Relaxed structures: Fm-3m YSb(100) on Fm-3m TaC(100)

1 cell of YSb(100) on 2 of TaC(100), with [01-1] along [001]; the film is strained by +1.8% and +1.8% in the plane and −0.3% along its normal. The learned potential PET-MAD placed the film on the substrate, for up to three pairs of terminations. DFT then relaxed up to 6 Å on each side of the interface, with the rest of the substrate held and the rest of the film rigid, and the same atoms of each slab alone.

The interface (12 C, 4 Sb, 12 Ta and 4 Y atoms), relaxed in r2SCAN+rVV10:
32
Lattice="3.1504 3.1504 0 -3.1504 3.1504 0 0 0 38.4" pbc="T T F"
C -3.147 3.153 7.544
C 0.004 3.153 7.544
Ta -1.571 1.579 7.767
Ta 1.579 1.579 7.767
C -1.575 1.576 9.825
C 1.576 1.576 9.825
Ta 0 0 9.904
Ta 0 3.15 9.904
C 0 0 12.076
Ta -1.575 1.575 12.076
Ta 1.575 1.575 12.076
C 0 3.15 12.076
C -1.575 1.575 14.302
C 1.574 1.577 14.286
Ta -3.149 3.148 14.345
Ta -0.001 3.151 14.343
Ta -1.566 1.566 16.539
Ta 1.572 1.578 16.508
C -3.148 3.147 16.566
C 0 3.15 16.559
C 1.568 1.582 18.71
Ta -3.138 3.139 18.677
Ta -0.021 3.171 18.689
C -1.565 1.565 18.91
Sb -1.311 4.449 21.542
Y 1.774 4.517 21.549
Y -1.237 4.373 24.672
Sb 1.905 4.382 24.665
Sb -1.229 4.367 27.71
Y 1.922 4.365 27.783
Y -1.233 4.364 30.688
Sb 1.919 4.366 30.919

The strained slab of Fm-3m YSb(100) alone (4 Sb and 4 Y atoms), relaxed in r2SCAN+rVV10:
8
Lattice="3.1504 3.1504 0 -3.1504 3.1504 0 0 0 23.04" pbc="T T F"
Sb -1.066 4.204 6.793
Y 2.084 4.203 7.02
Y -1.066 4.201 9.931
Sb 2.084 4.201 10.019
Sb -1.067 4.199 13.023
Y 2.084 4.196 13.096
Y -1.071 4.196 16
Sb 2.081 4.198 16.232
